Relaxed structures from a DFT study of Si in place of Hf at the 180° domain wall on (010) in polar orthorhombic (Pca21) Hf0.5Zr0.5O2

They can include metastable forms and reference structures, such as a clean host or a free molecule. Learned potentials proposed many of the starting structures, and made any amorphous part.

The defect with the wall at one place (Hf35O144SiZr36), relaxed in r2SCAN+rVV10:
216
Lattice="5.1317 5.1459 0 -5.1317 5.1459 0 -0.1267 0.0529 44.6386" pbc="T T T"
O -3.817 6.218 -0.003
O 1.314 6.218 -0.004
Hf 0.078 2.531 1.164
Zr -2.449 5.235 1.188
Zr 2.683 5.235 1.188
Hf 0.078 7.677 1.164
O -0.756 0.831 2.225
O 1.806 1.896 2.186
O -0.756 5.977 2.225
O 1.806 7.042 2.186
O -0.886 3.436 2.701
O -0.886 8.582 2.702
O -3.449 4.437 2.752
O 1.682 4.437 2.752
Zr -2.581 2.747 3.798
Zr 2.55 2.747 3.798
Hf -0.017 5.043 3.815
Hf -0.017 10.188 3.815
O -1.276 1.428 4.8
O -3.859 6.364 4.795
O 1.273 6.364 4.795
O -1.276 6.574 4.8
O -1.269 3.998 5.149
O 3.863 3.998 5.149
O 1.279 3.794 5.152
O 1.279 8.94 5.152
Hf -0.021 2.468 6.127
Zr -2.584 5.32 6.139
Zr 2.548 5.32 6.139
Hf -0.021 7.614 6.127
O 1.728 1.89 7.154
O -0.834 5.96 7.194
O 4.298 5.959 7.194
O 1.728 7.036 7.154
O -0.771 3.369 7.752
O -3.345 4.478 7.782
O 1.786 4.477 7.782
O -0.771 8.515 7.752
Zr -2.531 2.707 8.762
Zr 2.6 2.707 8.762
Hf 0.02 5.069 8.778
Hf 0.02 10.215 8.778
O -1.219 1.481 9.883
O -3.799 6.298 9.869
O 1.333 6.298 9.868
O -1.219 6.626 9.883
O 1.239 3.665 10.033
O -1.312 4.106 10.042
O 3.82 4.106 10.043
O 1.239 8.811 10.033
Hf -0.084 2.595 11.197
Zr -2.656 5.189 11.194
Zr 2.475 5.189 11.194
Hf -0.084 7.741 11.197
O 1.178 1.543 12.446
O -3.945 4.156 12.444
O 1.187 4.156 12.444
O 1.178 6.689 12.445
O -1.36 3.619 12.451
O -1.376 6.232 12.457
O 3.756 6.232 12.457
O -1.36 8.765 12.452
Zr 2.474 2.586 13.691
Hf -0.097 5.181 13.688
Hf 5.034 5.181 13.688
Zr 2.473 7.733 13.692
O 1.128 3.673 14.849
O -1.423 4.11 14.858
O 3.708 4.11 14.859
O 1.127 8.819 14.85
O 1.022 1.153 15.02
O 1.022 6.299 15.02
O -1.53 6.622 15.035
O 3.602 6.622 15.034
Hf -0.212 2.714 16.107
Zr -2.79 5.065 16.121
Zr 2.34 5.065 16.12
Hf -0.213 7.86 16.108
O -2.002 3.284 17.097
O 3.13 3.285 17.1
O 0.553 4.43 17.124
O 0.556 9.573 17.128
O 0.614 1.841 17.722
O 0.612 6.985 17.723
O -1.949 5.868 17.762
O 3.184 5.87 17.76
Hf -0.168 0.176 18.764
Hf -0.167 5.319 18.765
Zr -2.735 7.594 18.754
Zr 2.396 7.593 18.751
O 1.087 3.799 19.712
O -1.462 3.959 19.711
O 3.672 3.965 19.714
O 1.086 8.947 19.72
O 1.082 1.234 20.12
O 1.082 6.387 20.117
O -1.466 6.523 20.122
O 3.665 6.527 20.119
Hf -0.191 2.757 21.061
Zr -2.755 5.002 21.061
Zr 2.373 5.013 21.068
Hf -0.192 7.904 21.058
O -2.058 3.239 22.024
O 3.063 3.24 22.007
O 0.485 4.488 22.027
O 0.513 9.611 22.069
O 0.497 1.895 22.748
O -2.069 5.81 22.774
O 3.064 5.827 22.777
O 0.482 7.061 22.755
Hf -0.2 0.192 23.733
Hf -0.209 5.326 23.72
Zr -2.759 7.564 23.708
Zr 2.345 7.596 23.733
O 1.054 3.797 24.615
O 3.648 3.931 24.613
O -1.487 3.948 24.66
O 1.048 8.974 24.762
O 1.062 1.244 25.112
O 1.054 6.379 25.066
O -1.478 6.506 25.091
O 3.641 6.51 25.075
Zr 2.333 4.965 25.922
Hf -0.213 2.74 26.029
Zr -2.759 5.041 26.052
Hf -0.231 7.912 26.063
O -2.116 3.237 26.894
O 2.953 3.179 26.873
O 0.483 4.436 26.941
O 0.253 9.685 27.144
O -1.97 5.797 27.721
O 3.037 5.754 27.671
O 0.594 7.078 27.67
O 0.261 1.743 27.784
Si 4.56 5.436 28.325
Hf 0.024 5.366 28.664
Zr -2.575 7.543 28.703
Zr 2.547 7.643 28.677
O -1.15 9.207 29.347
O -1.222 3.943 29.521
O 1.321 3.875 29.485
O -3.756 3.806 29.613
O -1.145 1.27 29.8
O 1.34 6.417 29.986
O -1.192 6.548 29.962
O -3.723 6.542 30.113
Hf 0.053 2.764 30.857
Zr -2.564 5.031 30.855
Zr 2.641 5.025 30.866
Hf 0.07 7.982 30.858
O -1.842 8.407 31.738
O -1.844 3.207 31.788
O 0.732 4.497 31.825
O -4.423 4.528 31.877
O 0.663 1.969 32.617
O -1.865 5.826 32.591
O 3.294 5.832 32.569
O 0.7 7.089 32.551
Hf 0.024 5.359 33.508
Zr -2.547 7.6 33.5
Zr 2.591 7.608 33.516
Hf 0.029 0.227 33.556
O -1.253 3.965 34.449
O -1.262 9.106 34.435
O -3.833 3.844 34.466
O 1.298 3.85 34.456
O -1.264 1.393 34.896
O -3.825 6.429 34.901
O 1.289 6.413 34.874
O -1.259 6.542 34.881
Hf 0.021 2.792 35.804
Zr -2.54 5.029 35.814
Zr 2.58 5.027 35.811
Hf 0.016 7.929 35.803
O -1.845 3.272 36.773
O -4.43 4.503 36.793
O 0.705 4.502 36.798
O -1.848 8.416 36.768
O 0.678 1.932 37.502
O -1.87 5.845 37.525
O 3.255 5.84 37.526
O 0.685 7.073 37.495
Hf -0.018 0.206 38.47
Hf -0.016 5.353 38.475
Zr -2.584 7.61 38.465
Zr 2.549 7.608 38.465
O 1.248 3.829 39.436
O -1.299 3.983 39.433
O 1.248 8.974 39.434
O -1.3 9.128 39.432
O -1.3 1.422 39.827
O -3.881 6.386 39.821
O 1.25 6.387 39.822
O -1.3 6.568 39.825
Hf -0.008 2.767 40.77
Zr -2.575 5.045 40.786
Zr 2.558 5.045 40.786
Hf -0.007 7.914 40.77
O -1.724 3.356 41.836
O -1.723 8.502 41.836
O -4.288 4.375 41.885
O 0.844 4.375 41.885
O 0.693 1.839 42.387
O -1.868 5.893 42.424
O 3.263 5.893 42.425
O 0.693 6.986 42.387
Hf -0.121 0.127 43.424
Hf -0.122 5.273 43.423
Zr -2.726 7.707 43.399
Zr 2.406 7.707 43.4
O -1.363 1.581 44.605
O 1.193 3.789 44.615
O -1.354 4.063 44.62
O 3.778 4.063 44.62
O -1.364 6.727 44.605
O 1.193 8.935 44.614

The defect with the wall at one place (Hf35O144SiZr36), relaxed in r2SCAN+rVV10:
216
Lattice="5.1317 5.1459 0 -5.1317 5.1459 0 -0.1267 0.0529 44.6386" pbc="T T T"
O -1.279 1.517 0.003
O 1.278 3.736 0.022
O -1.268 3.99 0.035
O 3.864 3.991 0.036
O -3.863 6.21 0.038
O 1.269 6.21 0.037
O -1.279 6.663 0.003
O 1.278 8.882 0.021
Hf 0.051 2.51 1.205
Zr -2.478 5.239 1.223
Zr 2.652 5.239 1.224
Hf 0.05 7.657 1.204
O -0.744 0.791 2.247
O 1.821 1.922 2.208
O -0.741 5.935 2.243
O 1.822 7.069 2.205
O -0.84 3.4 2.781
O -3.409 4.459 2.825
O 1.724 4.461 2.829
O -0.841 8.545 2.781
Zr -2.575 2.751 3.844
Zr 2.556 2.75 3.848
Hf -0.012 5.034 3.865
Hf -0.011 10.177 3.863
O -1.261 1.411 4.824
O -3.846 6.377 4.817
O 1.288 6.383 4.814
O -1.262 6.559 4.816
O 1.294 3.823 5.214
O -1.253 3.966 5.21
O 3.878 3.973 5.213
O 1.295 8.965 5.211
Hf 0.02 2.447 6.158
Zr -2.546 5.335 6.168
Zr 2.583 5.346 6.161
Hf 0.018 7.594 6.161
O 1.892 1.962 7.108
O -0.661 5.864 7.128
O 1.882 7.109 7.125
O -0.689 0.741 7.17
O -0.675 8.457 7.845
O -0.66 3.292 7.852
O -3.243 4.521 7.874
O 1.89 4.538 7.871
Zr -2.52 2.753 8.832
Zr 2.584 2.785 8.807
Hf 0.034 5.024 8.819
Hf 0.025 10.159 8.833
O -3.822 6.418 9.713
O -1.229 6.554 9.715
O 1.312 6.402 9.759
O -1.223 1.376 9.862
O -3.816 3.84 10.174
O 1.303 3.843 10.19
O -1.228 3.972 10.165
O 3.894 3.961 10.211
Zr -2.507 5.385 11.021
Hf 0.039 7.612 11.129
Hf 0.057 2.438 11.163
Zr 2.584 5.31 11.15
O -0.657 5.915 12.041
O 1.941 7.114 11.994
O -3.127 7.171 11.972
O -0.429 0.666 12.245
O -0.767 3.273 12.769
O -3.211 4.597 12.77
O 1.796 4.554 12.819
O -0.435 8.607 12.884
Si -4.733 4.915 13.425
Zr -2.72 2.707 13.775
Zr 2.405 2.808 13.8
Hf -0.196 4.985 13.763
O 0.976 1.142 14.447
O 1.049 6.407 14.622
O -1.494 6.476 14.585
O 3.583 6.546 14.714
O 0.973 9.079 14.899
O 1.02 3.8 15.06
O -1.512 3.935 15.085
O 3.551 3.811 15.211
Hf -0.243 2.37 15.958
Zr -2.815 5.324 15.965
Zr 2.39 5.318 15.955
Hf -0.227 7.587 15.957
O 1.664 1.94 16.842
O -0.913 5.858 16.93
O 1.664 7.138 16.894
O 4.241 5.828 16.983
O -0.874 3.264 17.648
O -3.468 4.514 17.665
O 1.691 4.521 17.687
O -0.837 8.383 17.713
Zr -2.756 2.737 18.614
Zr 2.38 2.745 18.598
Hf -0.189 4.995 18.605
Hf -0.195 10.126 18.653
O 1.096 1.234 19.55
O 1.086 6.375 19.564
O -1.463 6.509 19.573
O 3.669 6.513 19.582
O 1.092 3.79 19.972
O 3.659 3.938 19.992
O -1.455 3.953 19.965
O 1.097 8.94 19.987
Hf -0.193 2.433 20.911
Zr -2.756 5.311 20.921
Zr 2.364 5.31 20.924
Hf -0.199 7.569 20.912
O 1.586 1.88 21.93
O 1.582 7.024 21.937
O -0.976 5.917 21.975
O 4.158 5.916 21.972
O -0.882 3.331 22.557
O -3.45 4.468 22.591
O 1.675 4.463 22.589
O -0.875 8.472 22.564
Zr -2.657 2.687 23.552
Zr 2.476 2.685 23.551
Hf -0.103 5.045 23.57
Hf -0.102 10.19 23.566
O -1.337 1.457 24.671
O -3.918 6.28 24.66
O 1.213 6.28 24.661
O -1.337 6.601 24.673
O 1.129 3.651 24.826
O -1.423 4.076 24.833
O 3.708 4.076 24.832
O 1.13 8.798 24.828
Hf -0.179 2.564 25.983
Zr -2.747 5.179 25.982
Zr 2.386 5.178 25.982
Hf -0.178 7.711 25.983
O 1.112 1.54 27.233
O -1.422 3.604 27.244
O -4.006 4.144 27.242
O 1.126 4.144 27.241
O -1.442 6.208 27.242
O 3.69 6.208 27.242
O 1.112 6.686 27.234
O -1.422 8.751 27.244
Zr 2.422 2.574 28.482
Hf -0.146 5.177 28.48
Hf 4.985 5.177 28.48
Zr 2.422 7.721 28.482
O 1.099 3.668 29.646
O 1.099 8.814 29.646
O -1.454 4.1 29.652
O 3.678 4.099 29.652
O 0.998 1.143 29.805
O 0.998 6.288 29.805
O -1.553 6.618 29.818
O 3.579 6.618 29.818
Hf -0.229 2.702 30.899
Zr -2.808 5.064 30.915
Zr 2.324 5.064 30.915
Hf -0.229 7.848 30.9
O -2.005 3.286 31.891
O 3.127 3.286 31.891
O 0.55 4.416 31.919
O 0.55 9.562 31.919
O 0.635 1.832 32.504
O -1.927 5.867 32.544
O 3.205 5.867 32.544
O 0.635 6.978 32.504
Zr -2.713 7.588 33.544
Zr 2.419 7.588 33.544
Hf -0.146 0.173 33.555
Hf -0.146 5.319 33.555
O 1.12 3.798 34.508
O -1.43 3.96 34.505
O 3.701 3.96 34.505
O 1.12 8.944 34.508
O -1.433 1.383 34.908
O -4.016 6.377 34.905
O 1.116 6.377 34.905
O -1.433 6.529 34.908
Hf -0.146 2.754 35.851
Zr -2.713 5.011 35.859
Zr 2.419 5.011 35.859
Hf -0.146 7.9 35.851
O -1.99 3.253 36.819
O 0.565 4.466 36.844
O -1.99 8.399 36.819
O 0.564 9.612 36.844
O 0.566 1.899 37.532
O 0.566 7.045 37.532
O -1.989 5.821 37.558
O 3.143 5.821 37.558
Hf -0.135 0.183 38.516
Hf -0.135 5.329 38.516
Zr -2.702 7.585 38.51
Zr 2.43 7.585 38.509
O 1.138 3.805 39.48
O -1.41 3.96 39.478
O 3.721 3.961 39.477
O 1.138 8.951 39.48
O -1.408 1.403 39.867
O -3.99 6.359 39.862
O 1.142 6.359 39.861
O -1.408 6.549 39.867
Hf -0.105 2.742 40.814
Zr -2.673 5.028 40.833
Zr 2.459 5.028 40.833
Hf -0.104 7.888 40.814
O -1.813 3.335 41.876
O -4.381 4.356 41.924
O 0.752 4.356 41.925
O -1.813 8.48 41.876
O 0.63 1.826 42.429
O 0.63 6.972 42.428
O -1.935 5.866 42.47
O 3.197 5.866 42.47
Zr 2.347 2.545 43.447
Zr 2.348 7.69 43.448
Hf -0.179 0.116 43.471
Hf -0.179 5.262 43.47

The defect with the wall at one place (Hf35O144SiZr36), relaxed in r2SCAN+rVV10:
216
Lattice="5.1317 5.1459 0 -5.1317 5.1459 0 -0.1267 0.0529 44.6386" pbc="T T T"
O -3.873 6.198 0.019
O 1.259 6.198 0.019
Hf 0.022 2.515 1.189
Zr -2.507 5.209 1.214
Zr 2.625 5.209 1.214
Hf 0.021 7.66 1.189
O 1.736 1.861 2.209
O -0.826 5.966 2.25
O 1.736 7.007 2.21
O 4.305 5.968 2.252
O -0.973 3.433 2.699
O -3.535 4.394 2.749
O 1.596 4.395 2.749
O -0.973 8.578 2.698
Zr -2.638 2.72 3.814
Zr 2.493 2.72 3.815
Hf -0.077 5.019 3.831
Hf -0.077 10.164 3.83
O -1.328 1.406 4.814
O -3.911 6.333 4.802
O 1.223 6.333 4.804
O -1.329 6.551 4.81
O 1.225 3.769 5.159
O -1.321 3.968 5.159
O 3.811 3.969 5.159
O 1.226 8.914 5.16
Hf -0.065 2.439 6.141
Hf -0.066 7.583 6.141
Zr -2.633 5.294 6.152
Zr 2.5 5.296 6.151
O 1.704 1.872 7.142
O -0.865 5.914 7.187
O 4.264 5.921 7.197
O 1.698 7.014 7.157
O -0.812 3.327 7.77
O -3.392 4.44 7.79
O 1.738 4.445 7.786
O -0.808 8.474 7.764
Zr -2.584 2.69 8.783
Zr 2.544 2.689 8.777
Hf -0.025 5.039 8.784
Hf -0.027 10.183 8.787
O -3.827 6.276 9.815
O 1.293 6.282 9.849
O -1.265 1.452 9.902
O -1.261 6.595 9.873
O -1.354 4.079 10.045
O 3.771 4.077 10.036
O 1.201 3.666 10.06
O 1.204 8.813 10.084
Hf -0.125 2.576 11.198
Zr -2.689 5.188 11.2
Zr 2.452 5.189 11.207
Hf -0.121 7.682 11.189
O 1.236 1.553 12.324
O -1.34 6.207 12.42
O 1.224 6.705 12.39
O -1.349 8.755 12.436
O -1.353 3.604 12.472
O 1.21 4.141 12.497
O 3.771 6.224 12.477
O -3.89 4.128 12.558
Zr 2.452 2.589 13.681
Hf -0.118 5.149 13.688
Hf 5.008 5.13 13.658
Zr 2.453 7.746 13.734
O -4.025 6.225 14.804
O -1.358 4.106 14.907
O 3.779 4.102 14.872
O 1.093 6.229 14.912
O 1.211 3.657 14.955
O -1.467 6.659 14.962
O -1.502 1.506 15.084
O 1.23 8.783 15.082
Hf -0.135 2.629 16.156
Zr 2.44 5.127 16.165
Zr -2.762 5.161 16.17
Hf -0.166 7.727 16.19
O 1.341 1.611 17.143
O 3.425 3.527 17.162
O -1.657 3.549 17.273
O 0.949 4.129 17.358
O -1.321 6.186 17.426
O 1.263 6.698 17.386
O 0.78 9.412 17.542
O 3.956 6.087 17.674
Zr 2.423 2.509 18.549
Si 4.998 5.164 18.615
Hf -0.091 5.215 18.659
Zr 2.517 7.639 18.722
O 4.005 4.204 19.59
O -4.255 6.095 19.601
O 1.277 3.617 19.823
O -1.328 4.096 19.768
O 1.366 8.694 19.947
O 1.021 6.244 19.963
O -1.594 6.652 19.985
O 3.533 6.681 20.198
Hf -0.177 2.771 21.049
Zr -2.801 5.085 21.023
Zr 2.471 5.063 21.032
Hf -0.133 7.85 21.011
O 3.251 3.357 21.955
O 0.598 9.583 22.037
O -1.861 3.412 22.093
O 0.681 4.439 22.058
O 0.821 1.775 22.477
O -1.815 5.931 22.625
O 0.726 7.017 22.624
O 3.262 5.904 22.707
Zr -2.623 7.618 23.622
Hf -0.083 0.202 23.672
Hf -0.078 5.351 23.659
Zr 2.487 7.624 23.676
O 1.185 3.815 24.602
O -1.364 4.011 24.64
O 3.768 3.986 24.596
O 1.179 8.981 24.615
O -1.36 1.416 25.032
O -3.95 6.428 24.966
O 1.175 6.41 25.023
O -1.377 6.569 25.007
Hf -0.086 2.8 25.96
Zr 2.476 5.033 25.96
Zr -2.664 5.052 25.966
Hf -0.093 7.931 25.959
O -1.96 3.281 26.916
O -4.542 4.519 26.925
O 0.608 4.512 26.938
O -1.955 8.419 26.908
O 0.616 1.928 27.631
O 0.598 7.086 27.647
O -1.943 5.85 27.664
O 3.178 5.846 27.664
Hf -0.088 0.218 28.621
Hf -0.084 5.364 28.625
Zr -2.649 7.607 28.616
Zr 2.48 7.607 28.614
O 1.183 3.845 29.546
O -1.365 3.972 29.544
O 3.766 3.971 29.542
O 1.182 8.995 29.542
O -1.365 1.396 29.977
O -3.948 6.422 29.973
O 1.184 6.42 29.979
O -1.366 6.542 29.98
Hf -0.09 2.79 30.901
Zr -2.656 5.029 30.907
Zr 2.476 5.029 30.907
Hf -0.089 7.936 30.9
O -1.969 3.261 31.847
O -1.967 8.407 31.847
O -4.545 4.511 31.872
O 0.588 4.51 31.874
O 0.585 1.934 32.592
O -1.968 5.833 32.618
O 3.164 5.834 32.617
O 0.584 7.081 32.593
Hf -0.094 0.212 33.568
Hf -0.095 5.358 33.568
Zr -2.66 7.598 33.559
Zr 2.471 7.599 33.559
O 1.175 3.84 34.489
O -1.374 3.962 34.487
O 3.758 3.962 34.487
O 1.175 8.986 34.489
O -1.374 1.389 34.923
O -3.955 6.413 34.92
O 1.177 6.412 34.92
O -1.374 6.535 34.923
Hf -0.096 2.781 35.845
Hf -0.096 7.927 35.845
Zr -2.662 5.023 35.852
Zr 2.469 5.023 35.852
O -1.964 3.26 36.8
O -4.54 4.495 36.825
O 0.592 4.495 36.825
O -1.963 8.406 36.8
O 0.579 1.922 37.531
O 0.579 7.068 37.531
O -1.974 5.832 37.556
O 3.158 5.832 37.556
Hf -0.112 0.198 38.51
Hf -0.112 5.344 38.51
Zr -2.679 7.597 38.501
Zr 2.453 7.597 38.501
O 1.155 3.82 39.458
O -1.392 3.968 39.455
O 3.74 3.968 39.455
O 1.155 8.966 39.458
O -1.39 1.407 39.856
O -3.971 6.379 39.852
O 1.16 6.379 39.852
O -1.39 6.553 39.856
Hf -0.097 2.756 40.799
Zr -2.664 5.032 40.815
Zr 2.468 5.032 40.815
Hf -0.097 7.902 40.8
O -1.833 3.329 41.843
O -1.833 8.475 41.843
O -4.398 4.381 41.889
O 0.734 4.381 41.889
O 0.608 1.842 42.42
O 0.608 6.988 42.42
O -1.951 5.868 42.456
O 3.18 5.868 42.456
Zr 2.342 2.538 43.432
Zr 2.343 7.684 43.432
Hf -0.19 0.118 43.452
Hf -0.19 5.264 43.452
O -1.42 1.562 44.632
O 1.122 3.772 44.627
O -1.425 4.042 44.628
O 3.706 4.042 44.628
O -1.42 6.708 44.631
O 1.122 8.918 44.627

The defect with the wall at one place (Hf35O144SiZr36), relaxed in r2SCAN+rVV10:
216
Lattice="5.1317 5.1459 0 -5.1317 5.1459 0 -0.1267 0.0529 44.6386" pbc="T T T"
O -3.85 6.197 0.009
O 1.282 6.197 0.008
Hf 0.051 2.498 1.183
Zr -2.482 5.213 1.205
Zr 2.649 5.213 1.205
Hf 0.051 7.644 1.183
O -0.757 0.776 2.219
O 1.802 1.882 2.183
O -0.757 5.922 2.219
O 1.803 7.029 2.183
O -0.893 3.387 2.731
O -0.893 8.532 2.731
O -3.457 4.417 2.78
O 1.674 4.417 2.779
Zr -2.61 2.72 3.82
Zr 2.521 2.72 3.82
Hf -0.047 5 3.834
Hf -0.047 10.146 3.834
O -1.301 1.378 4.786
O -3.883 6.342 4.781
O 1.249 6.343 4.78
O -1.302 6.525 4.785
O 1.25 3.782 5.174
O -1.296 3.936 5.172
O 3.835 3.936 5.172
O 1.25 8.928 5.175
Hf -0.029 2.41 6.127
Zr -2.595 5.299 6.137
Zr 2.536 5.299 6.136
Hf -0.03 7.556 6.128
O 1.822 1.915 7.086
O -0.729 5.835 7.107
O 4.398 5.838 7.113
O 1.822 7.061 7.086
O -0.742 3.262 7.803
O -3.315 4.484 7.829
O 1.816 4.484 7.827
O -0.741 8.407 7.804
Zr -2.601 2.721 8.784
Zr 2.527 2.721 8.787
Hf -0.041 4.973 8.788
Hf -0.041 10.12 8.792
O -1.306 1.349 9.743
O -3.895 6.347 9.726
O 1.242 6.349 9.726
O -1.311 6.487 9.729
O 1.234 3.771 10.132
O -1.308 3.926 10.143
O 3.821 3.929 10.141
O 1.238 8.914 10.137
Hf -0.049 2.415 11.088
Zr -2.619 5.284 11.09
Zr 2.509 5.291 11.089
Hf -0.046 7.546 11.077
O 1.752 1.86 12.06
O -0.834 5.872 12.117
O 4.283 5.896 12.147
O 1.74 7.004 12.096
O 1.785 4.434 12.733
O -0.737 8.416 12.721
O -0.743 3.263 12.756
O -3.334 4.411 12.754
Zr 2.573 2.679 13.72
Hf 0.018 5.04 13.728
Hf 0.029 10.161 13.699
Zr -2.551 2.67 13.758
O -3.842 6.288 14.687
O 1.283 6.295 14.783
O 3.834 4.098 14.925
O -1.287 6.598 14.866
O -1.314 1.45 14.988
O 1.264 3.683 15.012
O -1.303 4.102 14.97
O 1.275 8.822 15.099
Zr -2.704 5.2 16.135
Hf -0.104 2.63 16.157
Zr 2.501 5.16 16.155
Hf -0.13 7.728 16.164
O 1.386 1.621 17.106
O -1.64 8.677 17.169
O -1.573 3.567 17.306
O 1.322 6.716 17.322
O 1.035 4.149 17.383
O -1.273 6.205 17.39
O -4.286 4.279 17.552
O 3.998 6.097 17.644
Zr 2.442 2.54 18.533
Hf -0.084 5.2 18.639
Si 5.029 5.169 18.6
Zr 2.518 7.669 18.708
O 4.02 4.228 19.582
O -4.243 6.114 19.586
O 1.288 3.62 19.827
O -1.321 4.123 19.778
O 1.027 6.256 19.922
O -1.588 6.675 19.966
O 1.379 8.706 19.953
O 3.534 6.705 20.175
Hf -0.172 2.781 21.044
Zr -2.796 5.112 21.019
Zr 2.476 5.085 21.018
Hf -0.127 7.86 21
O 3.265 3.381 21.946
O 0.61 9.592 22.033
O -1.847 3.435 22.093
O 0.697 4.451 22.051
O 0.847 1.781 22.456
O -1.789 5.957 22.607
O 0.752 7.022 22.6
O 3.288 5.928 22.686
Hf -0.066 5.364 23.649
Zr -2.61 7.636 23.61
Hf -0.071 0.216 23.662
Zr 2.499 7.639 23.665
O 1.196 3.827 24.594
O -1.352 4.028 24.634
O 3.779 4.004 24.587
O 1.19 8.992 24.607
O -1.35 1.432 25.022
O -3.938 6.442 24.953
O 1.185 6.422 25.01
O -1.367 6.586 24.995
Hf -0.075 2.813 25.952
Zr 2.486 5.048 25.952
Zr -2.653 5.067 25.957
Hf -0.082 7.944 25.952
O -1.947 3.295 26.909
O -4.529 4.531 26.917
O 0.622 4.524 26.931
O -1.942 8.433 26.9
O 0.631 1.939 27.622
O 0.613 7.097 27.638
O -1.928 5.863 27.654
O 3.192 5.859 27.655
Hf -0.074 0.229 28.614
Hf -0.07 5.375 28.618
Zr -2.636 7.618 28.607
Zr 2.493 7.618 28.606
O 1.197 3.855 29.538
O -1.351 3.983 29.537
O 3.78 3.982 29.535
O 1.196 9.005 29.535
O -1.351 1.407 29.969
O -3.934 6.431 29.965
O 1.198 6.43 29.971
O -1.353 6.553 29.972
Hf -0.075 2.799 30.895
Zr -2.642 5.039 30.9
Zr 2.49 5.038 30.9
Hf -0.075 7.945 30.894
O -1.954 3.27 31.84
O -1.952 8.416 31.841
O -4.529 4.519 31.866
O 0.604 4.518 31.867
O 0.601 1.942 32.585
O -1.952 5.841 32.611
O 3.181 5.842 32.61
O 0.6 7.088 32.586
Hf -0.078 0.219 33.562
Hf -0.079 5.365 33.562
Zr -2.644 7.606 33.552
Zr 2.487 7.606 33.552
O 1.192 3.846 34.483
O -1.357 3.969 34.481
O 3.775 3.969 34.481
O 1.191 8.992 34.483
O -1.357 1.396 34.917
O -3.938 6.418 34.913
O 1.193 6.418 34.914
O -1.357 6.542 34.917
Hf -0.079 2.786 35.84
Zr -2.645 5.028 35.846
Zr 2.486 5.028 35.846
Hf -0.078 7.932 35.84
O -1.945 3.265 36.795
O -4.52 4.499 36.821
O 0.611 4.499 36.821
O -1.945 8.411 36.795
O 0.598 1.925 37.525
O 0.598 7.071 37.525
O -1.954 5.835 37.55
O 3.178 5.835 37.55
Hf -0.094 0.201 38.505
Hf -0.094 5.346 38.505
Zr -2.66 7.6 38.496
Zr 2.472 7.6 38.496
O 1.174 3.821 39.455
O -1.373 3.971 39.452
O 3.759 3.971 39.452
O 1.174 8.967 39.454
O -3.951 6.379 39.846
O 1.18 6.379 39.846
O -1.371 1.41 39.85
O -1.371 6.556 39.85
Hf -0.076 2.756 40.797
Zr -2.644 5.033 40.811
Zr 2.488 5.033 40.811
Hf -0.076 7.902 40.797
O -1.806 3.332 41.843
O -1.806 8.477 41.843
O -4.37 4.375 41.89
O 0.761 4.375 41.89
O 0.633 1.838 42.414
O -1.926 5.868 42.449
O 3.206 5.868 42.449
O 0.633 6.984 42.414
Hf -0.17 0.113 43.45
Hf -0.17 5.258 43.449
Zr -2.767 7.685 43.429
Zr 2.365 7.685 43.429
O -1.398 1.557 44.622
O 1.149 3.774 44.631
O -1.398 4.033 44.632
O 3.734 4.033 44.633
O -1.398 6.703 44.622
O 1.149 8.92 44.631
